Relaxed surfaces of IrGa8In9Cu18O36 (P-3m1)

Miller indices refer to the conventional cell with roughly a = 9.4 Å, c = 11.5 Å. A slab's termination, or an adsorbate's site, needn't be the most stable one. Unless it was free, the lattice is the bulk crystal's, which may come from another functional.

A (10-10) slab (36 Cu, 16 Ga, 18 In, 2 Ir and 72 O atoms), relaxed in r2SCAN:
144
Lattice="9.4344 0 0 0 11.5192 0 0 0 29.8048" pbc="T T F"
O 1.574 10.285 6.917
O 4.717 10.338 6.876
O 7.86 10.285 6.917
Cu 1.561 8.484 7.333
Cu 4.717 8.546 7.309
Cu 7.873 8.484 7.333
O 1.56 6.651 7.587
O 4.717 6.731 7.592
O 7.874 6.651 7.587
In 0 11.283 7.801
In 3.143 11.296 7.801
In 6.292 11.296 7.801
Ga 3.146 5.978 8.419
Ga 6.288 5.978 8.419
Ga 0 5.928 8.468
O 1.571 1.081 8.637
O 7.864 1.081 8.637
O 4.717 1.085 8.65
Cu 1.552 2.908 9.03
Cu 4.717 2.918 8.996
Cu 7.883 2.908 9.03
O 4.717 4.768 9.128
O 1.54 4.745 9.254
O 7.894 4.745 9.254
O 0 10.429 9.781
O 3.145 10.419 9.778
O 6.289 10.419 9.778
Cu 0 8.604 10.038
Cu 3.129 8.592 10.05
Cu 6.305 8.592 10.05
O 3.089 6.738 10.178
O 6.346 6.738 10.178
O 0 6.758 10.202
In 1.575 0.076 10.633
In 4.717 0.069 10.634
In 7.86 0.076 10.633
Ga 1.542 5.725 11.012
Ir 4.717 5.743 10.999
Ga 7.892 5.725 11.012
O 0 1.138 11.622
O 3.149 1.147 11.619
O 6.285 1.147 11.619
Cu 0 2.957 11.782
Cu 3.155 2.971 11.763
Cu 6.279 2.971 11.763
O 0 4.788 11.894
O 3.103 4.804 11.892
O 6.332 4.804 11.892
O 1.574 10.435 12.507
O 4.717 10.425 12.507
O 7.861 10.435 12.507
Cu 1.572 8.595 12.595
Cu 4.717 8.583 12.604
Cu 7.862 8.595 12.595
O 1.563 6.753 12.735
O 7.871 6.753 12.735
O 4.717 6.74 12.787
In 0 11.512 13.484
In 3.145 11.511 13.483
In 6.289 11.511 13.483
Ga 0 5.804 13.607
Ga 3.13 5.78 13.623
Ga 6.304 5.78 13.623
O 1.573 1.109 14.446
O 4.717 1.104 14.444
O 7.861 1.109 14.446
Cu 1.568 2.945 14.444
Cu 4.717 2.939 14.444
Cu 7.866 2.945 14.444
O 1.57 4.79 14.461
O 4.717 4.778 14.467
O 7.865 4.79 14.461
O 0 6.741 15.338
O 3.147 6.729 15.344
O 6.287 6.729 15.344
Cu 0 8.58 15.361
Cu 3.149 8.574 15.36
Cu 6.286 8.574 15.36
O 0 10.415 15.361
O 3.144 10.411 15.359
O 6.29 10.411 15.359
Ga 1.587 5.739 16.182
Ga 4.717 5.715 16.197
Ga 7.848 5.739 16.182
In 1.572 0.008 16.322
In 4.717 0.007 16.32
In 7.862 0.008 16.322
O 0 4.779 17.018
O 3.154 4.766 17.07
O 6.28 4.766 17.07
Cu 0 2.936 17.201
Cu 3.145 2.924 17.21
Cu 6.29 2.924 17.21
O 0 1.094 17.298
O 3.143 1.084 17.298
O 6.291 1.084 17.298
O 1.614 6.715 17.913
O 4.717 6.731 17.911
O 7.82 6.715 17.913
Cu 1.562 8.548 18.042
Cu 7.872 8.548 18.042
Cu 4.717 8.562 18.023
O 1.568 10.372 18.185
O 4.717 10.381 18.183
O 7.867 10.372 18.185
Ir 0 5.776 18.806
Ga 3.175 5.795 18.793
Ga 6.26 5.795 18.793
In 3.142 11.443 19.172
In 6.292 11.443 19.172
In 0 11.45 19.171
O 1.628 4.782 19.627
O 4.717 4.761 19.603
O 7.806 4.782 19.627
Cu 1.588 2.927 19.755
Cu 4.717 2.916 19.766
Cu 7.846 2.927 19.755
O 1.572 1.1 20.027
O 4.717 1.09 20.024
O 7.862 1.1 20.027
O 3.177 6.774 20.55
O 6.257 6.774 20.55
O 0 6.751 20.677
Cu 0 8.602 20.809
Cu 3.165 8.612 20.774
Cu 6.269 8.612 20.774
O 0 10.434 21.155
O 3.146 10.438 21.168
O 6.288 10.438 21.168
Ga 4.717 5.591 21.337
Ga 1.571 5.541 21.386
Ga 7.864 5.541 21.386
In 1.574 0.223 22.003
In 4.717 0.236 22.003
In 7.86 0.223 22.003
O 0 4.789 22.213
O 3.157 4.868 22.218
O 6.277 4.868 22.218
Cu 0 2.974 22.496
Cu 3.156 3.035 22.472
Cu 6.279 3.035 22.472
O 0 1.181 22.929
O 3.143 1.234 22.888
O 6.291 1.234 22.888
